Relaxed structures from a DFT study of Mo on Al's site in a stack of amorphous Al2O3 between Mo(110) electrodes

They can include metastable forms and reference structures, such as a clean host or a free molecule. Learned potentials proposed many of the starting structures, and made any amorphous part.

A periodic cell (Al65Mo81O99), relaxed in r2SCAN:
245
Lattice="10.3305 0 0 -0.961 10.8722 0 0.2817 -0.5914 27.2371" pbc="T T T"
Mo 8.719 4.175 0.032
Mo 3.169 8.195 0.046
Mo 8.281 9.554 0.043
Mo 1.229 0.725 0.076
Mo 8.905 1.418 0.063
Mo 3.603 2.789 0.102
Mo 6.07 4.952 0.114
Mo 0.784 6.132 0.119
Mo 8.515 6.839 0.1
Mo 0.539 8.95 0.051
Mo 5.434 10.541 0.064
Mo 7.736 0.486 2.202
Mo 5.059 1.158 2.2
Mo 2.439 1.804 2.185
Mo -0.178 2.494 2.219
Mo 7.485 3.151 2.219
Mo 4.854 3.877 2.187
Mo 2.226 4.512 2.208
Mo -0.39 5.149 2.227
Mo 7.267 5.916 2.214
Mo 4.594 6.573 2.218
Mo 1.971 7.203 2.218
Mo -0.671 7.914 2.235
Mo 6.985 8.626 2.158
Mo 4.342 9.311 2.176
Mo 1.726 9.949 2.18
Mo -0.914 10.644 2.242
Mo 3.889 0.128 4.415
Mo 1.26 0.764 4.443
Mo 6.293 2.156 4.414
Mo 3.648 2.821 4.43
Mo 1.023 3.475 4.411
Mo 8.699 4.185 4.439
Mo 6.048 4.858 4.433
Mo 3.418 5.529 4.426
Mo 0.778 6.205 4.426
Mo 8.447 6.904 4.4
Mo 5.8 7.595 4.425
Mo 3.165 8.276 4.429
Mo 0.545 8.928 4.442
Mo 8.206 9.626 4.439
Mo 5.566 10.317 4.42
Mo 8.932 1.464 4.45
Mo 2.229 4.515 6.635
Mo -0.382 5.154 6.616
Mo 7.242 5.872 6.625
Mo 4.63 6.61 6.624
Mo 9.677 7.908 6.631
Mo 6.989 8.638 6.643
Mo 4.358 9.286 6.644
Mo 9.416 10.646 6.628
Mo 7.74 0.446 6.66
Mo 5.096 1.122 6.653
Mo 2.454 1.812 6.678
Mo 10.158 2.465 6.66
Mo 7.535 3.177 6.656
Mo 4.89 3.849 6.668
Mo 1.973 7.218 6.656
Mo 1.726 9.943 6.673
Mo 8.495 6.836 8.63
Mo 5.757 7.574 8.736
Mo 0.482 8.972 8.741
Mo 3.893 0.08 8.802
Mo 9.136 1.431 8.797
Mo 6.369 2.114 8.839
Mo 3.352 5.425 8.752
Mo 1.329 0.719 8.942
Mo 3.643 2.816 8.917
Mo 0.995 3.54 8.935
Mo 8.714 4.232 8.872
Mo 5.974 4.936 8.876
Mo 0.753 6.183 8.928
Mo 3.153 8.18 8.852
Mo 8.241 9.588 8.946
Mo 5.631 10.435 8.93
O 7.086 3.635 10.072
O 9.756 2.997 10.201
O 1.37 7.755 10.163
O 4.389 7.95 10.697
O 3.952 0.043 11.012
O 3.71 2.743 10.974
Al 8.305 7.68 11.037
Al 7.974 0.308 11.084
O 1.213 0.825 11.098
Al 5.024 1.53 11.054
Mo 2.57 4.366 11.086
Al -0.774 10.197 11.147
O 5.435 5.118 11.201
Al 4.389 9.683 11.22
Al 5.214 6.75 11.643
Al 6.844 4.22 11.739
O 8.191 1.909 11.905
O 2.077 6.022 11.892
Al 2.488 0.013 11.985
O 8.51 4.709 12.03
O 6.892 7.309 12.038
Al 1.026 7.564 12.007
O 0.624 9.382 12.025
Al 9.589 3.179 12.07
O 0.944 3.722 12.343
O 9.574 7.168 12.278
O 8.221 10.435 12.335
O 5.702 1.192 12.678
O 3.836 9.542 12.931
O 3.433 3.864 13.231
O 6.399 3.506 13.3
Al 8.895 5.868 13.296
O 4.793 7.048 13.336
Al 7.542 2.119 13.549
O 2.919 0.389 13.646
O 1.703 7.719 13.739
Al 6.512 7.451 13.798
Al 4.745 0.387 13.91
O 9.075 3.033 13.887
Al 1.85 4.111 13.877
Al 3.463 8.118 13.879
Al 7.955 10.313 14.074
Al 4.851 3.595 14.17
O 6.943 8.966 14.342
O 7.517 6.129 14.39
O -0.163 5.5 14.475
O 7.781 0.74 14.636
O 10.466 -0.293 14.975
Al 1.907 -0.103 15.024
Al 1.101 6.645 15.023
O 4.638 2.08 15.101
O 1.046 3.13 15.064
O 2.41 5.478 15.082
O 5.204 5.017 15.185
O 4.44 10.431 15.299
Al 9.722 3.867 15.353
O 3.835 7.832 15.573
Al 3.929 6.058 15.8
O 1.781 9.483 15.88
Al 6.809 5.367 16.001
Al 6.96 -0.033 16.104
O 8.054 4.012 16.115
O 2.142 1.173 16.166
Al 3.78 1.621 16.599
Al 3.588 9.454 16.603
Al 9.957 -0.041 16.732
O 0.633 7.077 16.689
O 7.498 9.952 16.653
Al 1.315 2.669 16.793
O 6.656 6.901 16.877
O 0.346 4.23 17.067
O 10.088 1.688 17.152
O 6.851 1.318 17.257
Al 7.213 3.024 17.409
Al 1.078 8.696 17.373
O 4.29 0.262 17.532
O 6.022 4.266 17.524
O 4.026 5.933 17.51
Al 6.755 8.522 17.514
O 5.256 9.568 17.526
O -0.289 9.782 17.633
O 3.038 2.829 17.73
Al 0.583 5.714 17.887
O 2.77 8.522 17.936
Al 3.368 7.069 18.644
Al 5.66 0.231 18.675
Al 5.362 5.433 18.678
O 8.305 3.244 18.802
Al 9.527 1.94 18.861
O 1.859 6.196 19.021
O 9.325 0.204 19.146
O 9.748 5.992 19.193
O 7.388 8.453 19.176
Al 3.921 2.88 19.284
O 5.435 1.972 19.38
O 0.754 8.571 19.401
Al -0.539 9.977 19.434
Al 8.492 4.823 19.616
O 4.869 7.061 19.587
O 0.497 2.713 19.677
O 6.898 5.598 19.664
O 4.09 4.558 19.817
O 1.74 0.221 19.893
O 3.632 10.057 19.996
O 6.872 0.111 20.071
Al 1.943 9.809 20.193
Al 0.724 6.959 20.274
Al 7.386 9.945 20.295
Al 6.48 7.351 20.422
Al 1.484 1.768 20.704
O 3.199 2.147 20.766
Al 6.508 1.773 20.892
O 9.042 9.727 21.087
O 8.174 1.971 21.332
O 9.107 4.558 21.309
Al 3.35 5.282 21.304
O 6.279 8.915 21.33
O 2.201 6.639 21.437
Al 4.792 9.942 21.355
O 5.755 3.303 21.653
O -0.341 7.316 21.679
O 1.456 9.225 21.753
O 7.249 6.403 21.933
O 5.459 0.789 22.126
Al 9.359 2.943 22.058
O 0.59 2.043 22.224
Al 4.18 2.57 22.205
Al 6.213 4.917 22.206
O 4.717 5.848 22.212
Al 8.95 6.069 22.215
O 2.921 3.96 22.466
O 3.964 8.9 22.536
Al -0.286 9.08 22.506
Al 2.452 8.004 22.618
O 8.429 8.888 23.62
O 1.299 -0.262 23.662
O 9.126 3.506 23.753
Al 0.631 1.331 23.867
O 4.295 2.17 23.925
Al 5.447 0.678 23.983
O 6.096 4.66 23.973
Al 4.746 5.985 24.039
O 8.856 6.129 23.956
O 1.125 8.241 23.952
O 5.77 10.212 23.971
O 9.216 0.985 24.147
O 5.889 7.374 24.089
Al 2.309 3.996 24.154
O 3.312 7.143 24.153
Al 7.638 7.386 24.224
Al 4.662 8.756 24.221
O 1.092 5.307 24.331
Al 7.505 10.269 24.25
O 3.303 10.24 24.71
O 6.602 1.929 24.754
O 1.465 2.585 24.801
Al 1.471 9.867 24.847
Al 5.305 3.339 24.947
O 3.796 4.642 24.928
Al 9.706 4.84 24.902
Al 8.338 2.395 24.962
Al 1.708 6.897 25.041
O 7.758 7.462 26.014
O 7.485 10.133 26.02
O 4.918 8.462 26.054
Mo 1.256 2.822 27.049
Mo 4.112 -0.365 27.093
Mo 3.708 4.977 27.144
Mo 6.52 1.675 27.178
Mo 6.067 7.035 27.228

A periodic cell (Al66Mo80O99), relaxed in r2SCAN:
245
Lattice="10.3305 0 0 -0.961 10.8722 0 0.2817 -0.5914 27.2371" pbc="T T T"
Mo 8.739 4.176 0.033
Mo 5.802 7.619 0.006
Mo 1.255 0.723 0.084
Mo 8.927 1.423 0.073
Mo 3.624 2.788 0.117
Mo 6.083 4.952 0.124
Mo 0.808 6.132 0.127
Mo 8.539 6.84 0.114
Mo 3.192 8.192 0.061
Mo 0.562 8.947 0.063
Mo 8.303 9.558 0.057
Mo 5.456 10.537 0.074
Mo 7.761 0.48 2.219
Mo 5.087 1.154 2.214
Mo 2.466 1.799 2.199
Mo -0.156 2.492 2.218
Mo 7.507 3.15 2.232
Mo 4.88 3.873 2.207
Mo 2.253 4.509 2.221
Mo -0.364 5.147 2.239
Mo 7.29 5.911 2.229
Mo 4.621 6.57 2.237
Mo 2 7.196 2.236
Mo -0.644 7.91 2.247
Mo 7.011 8.621 2.176
Mo 4.371 9.303 2.195
Mo 1.755 9.939 2.195
Mo -0.889 10.636 2.253
Mo 3.921 0.112 4.431
Mo 1.285 0.757 4.447
Mo 6.317 2.155 4.432
Mo 3.678 2.817 4.441
Mo 1.059 3.47 4.425
Mo 8.725 4.178 4.445
Mo 0.807 6.205 4.438
Mo 8.47 6.9 4.415
Mo 5.83 7.589 4.448
Mo 5.594 10.306 4.431
Mo 8.956 1.457 4.457
Mo 6.066 4.858 4.46
Mo 3.449 5.523 4.46
Mo 3.202 8.255 4.462
Mo 0.573 8.918 4.463
Mo 8.235 9.618 4.457
Mo -0.364 5.161 6.593
Mo 7.277 5.877 6.645
Mo -0.879 10.64 6.648
Mo 7.779 0.442 6.674
Mo 5.123 1.117 6.657
Mo 2.495 1.8 6.672
Mo -0.137 2.474 6.651
Mo 7.559 3.178 6.659
Mo 4.905 3.854 6.715
Mo 2.262 4.515 6.651
Mo 4.651 6.566 6.708
Mo 2.01 7.197 6.703
Mo -0.618 7.91 6.662
Mo 7.017 8.626 6.661
Mo 4.395 9.268 6.676
Mo 1.748 9.931 6.677
Mo 8.521 6.824 8.653
Mo 3.91 0.037 8.8
Mo 9.14 1.409 8.819
Mo 6.37 2.082 8.846
Mo 0.984 3.504 8.804
Mo 8.79 4.228 8.838
Mo 5.816 7.567 8.834
Mo 3.228 8.24 8.843
Mo 0.515 8.962 8.813
Mo 1.344 0.707 8.905
Mo 3.594 2.828 8.871
Mo 3.397 5.434 8.941
Mo 0.769 6.21 8.908
Mo 5.644 10.414 8.937
Mo 5.983 4.943 8.999
Mo 8.25 9.595 8.968
O 7.221 3.632 9.963
O 9.856 3.071 10.26
O 1.212 7.656 10.405
O 4.405 7.975 10.66
O 3.89 -0.024 10.998
Al 4.959 1.506 11.008
O 3.537 2.553 11.024
O 3.272 5.63 11.028
Al 8.054 7.843 11.032
Al 7.819 0.543 11.089
O 1.139 1.028 11.079
Al 9.406 10.452 11.139
O 5.702 4.907 11.248
Al 4.373 9.671 11.233
Al 4.881 6.434 11.511
Al 2.815 4.027 11.582
Al 7.053 3.909 11.753
Al 2.428 0.242 11.95
O 8.027 2.199 11.918
O 6.672 7.257 11.91
Al 0.641 7.966 12.048
Al 9.781 3.343 12.08
O 8.611 4.747 12.086
O 0.418 9.687 12.175
O 9.053 -0.124 12.343
O 1.164 3.975 12.409
O 9.327 7.372 12.364
O 5.59 1.223 12.635
O 3.798 9.537 12.944
O 4.626 6.93 13.248
O 3.516 3.88 13.279
Al 8.775 5.97 13.319
O 6.536 3.496 13.485
O 1.63 7.573 13.515
O 2.891 0.487 13.64
Al 6.345 7.446 13.624
Al 7.749 2.216 13.696
Al 3.387 8.07 13.772
Al 4.718 0.381 13.879
O 9.328 2.991 13.871
Al 1.956 4.108 14.038
Al 7.888 10.319 14.044
Al 4.952 3.563 14.227
O 6.86 8.964 14.158
O 7.389 6.203 14.373
O -0.266 5.56 14.496
O 7.789 0.778 14.684
O 10.417 -0.293 14.939
Al 1.857 -0.069 14.986
Al 1.028 6.675 14.979
O 4.59 2.099 15.15
O 2.38 5.55 15.056
O 1.124 3.157 15.169
O 5.166 5.032 15.192
O 4.435 10.466 15.284
Al 9.768 3.91 15.387
O 3.785 7.862 15.479
Al 3.921 6.109 15.77
O 1.73 9.459 15.773
O 8.038 3.994 16.03
Al 6.781 5.389 15.964
Al 6.933 -0.016 16.119
O 2.074 1.133 16.222
Al 3.572 9.462 16.544
Al 3.722 1.61 16.612
O 7.47 9.91 16.585
Al 9.916 -0.043 16.699
O 0.601 7.098 16.655
Al 1.273 2.648 16.913
O 6.609 6.875 16.924
O 10.004 1.694 17.123
O 0.299 4.259 17.081
O 6.853 1.325 17.273
Al 1.057 8.72 17.325
Al 7.214 3.036 17.378
O 4.263 0.244 17.515
O 6.021 4.274 17.49
O 4 5.961 17.476
Al 6.728 8.515 17.509
O 5.235 9.569 17.503
O -0.313 9.792 17.605
O 3.008 2.82 17.753
Al 0.555 5.753 17.88
O 2.749 8.522 17.858
Al 5.369 5.474 18.621
Al 3.35 7.092 18.622
Al 5.627 0.219 18.674
O 8.302 3.282 18.767
Al 9.472 1.933 18.858
O 1.842 6.221 19
O 9.304 0.192 19.121
O 9.729 6.027 19.188
O 7.376 8.457 19.162
Al 3.919 2.902 19.289
O 5.41 1.962 19.371
O 0.755 8.588 19.378
Al -0.547 9.983 19.415
O 0.544 2.68 19.535
Al 8.479 4.847 19.607
O 6.884 5.613 19.637
O 4.858 7.087 19.553
O 4.088 4.586 19.793
O 1.732 0.226 19.882
O 3.62 10.04 19.984
O 6.858 0.102 20.056
Al 1.928 9.817 20.194
Al 0.72 6.982 20.271
Al 7.376 9.938 20.283
Al 6.469 7.348 20.411
Al 1.474 1.785 20.662
O 3.188 2.167 20.765
Al 6.493 1.77 20.874
O 9.036 9.732 21.071
O 8.182 2 21.238
O 9.121 4.566 21.291
Al 3.355 5.301 21.291
O 6.274 8.91 21.321
O 2.202 6.655 21.421
Al 4.788 9.938 21.35
O 5.748 3.305 21.636
O -0.344 7.327 21.677
O 1.449 9.223 21.746
O 7.25 6.39 21.904
O 5.475 0.782 22.118
Al 9.323 2.955 22.062
O 0.563 2.064 22.171
Al 4.167 2.595 22.207
Al 6.207 4.919 22.2
O 4.722 5.866 22.199
Al 8.948 6.075 22.211
O 2.923 3.985 22.463
O 3.964 8.904 22.536
Al -0.292 9.091 22.503
Al 2.45 8.011 22.621
O 1.301 -0.246 23.639
O 8.432 8.895 23.618
O 9.101 3.516 23.745
Al 0.629 1.348 23.829
O 4.304 2.175 23.916
Al 5.454 0.683 23.98
O 6.09 4.659 23.959
Al 4.75 5.991 24.035
O 8.851 6.135 23.951
O 1.131 8.257 23.956
O 5.778 10.215 23.974
O 9.212 0.999 24.111
O 3.314 7.148 24.149
O 5.899 7.378 24.084
Al 2.307 4.015 24.156
Al 7.647 7.398 24.245
Al 4.666 8.761 24.226
O 1.087 5.322 24.331
Al 7.512 10.278 24.255
O 3.309 10.245 24.706
O 6.607 1.935 24.751
O 1.461 2.594 24.767
Al 1.471 9.89 24.846
O 3.8 4.651 24.927
Al 9.701 4.847 24.906
Al 8.342 2.398 24.975
Al 5.309 3.343 24.954
Al 1.711 6.911 25.049
O 7.775 7.464 26.029
O 7.512 10.138 26.023
O 4.932 8.46 26.059
Mo 4.137 -0.377 27.107
Mo 1.282 2.818 27.057
Mo 6.543 1.667 27.197
Mo 3.73 4.968 27.157
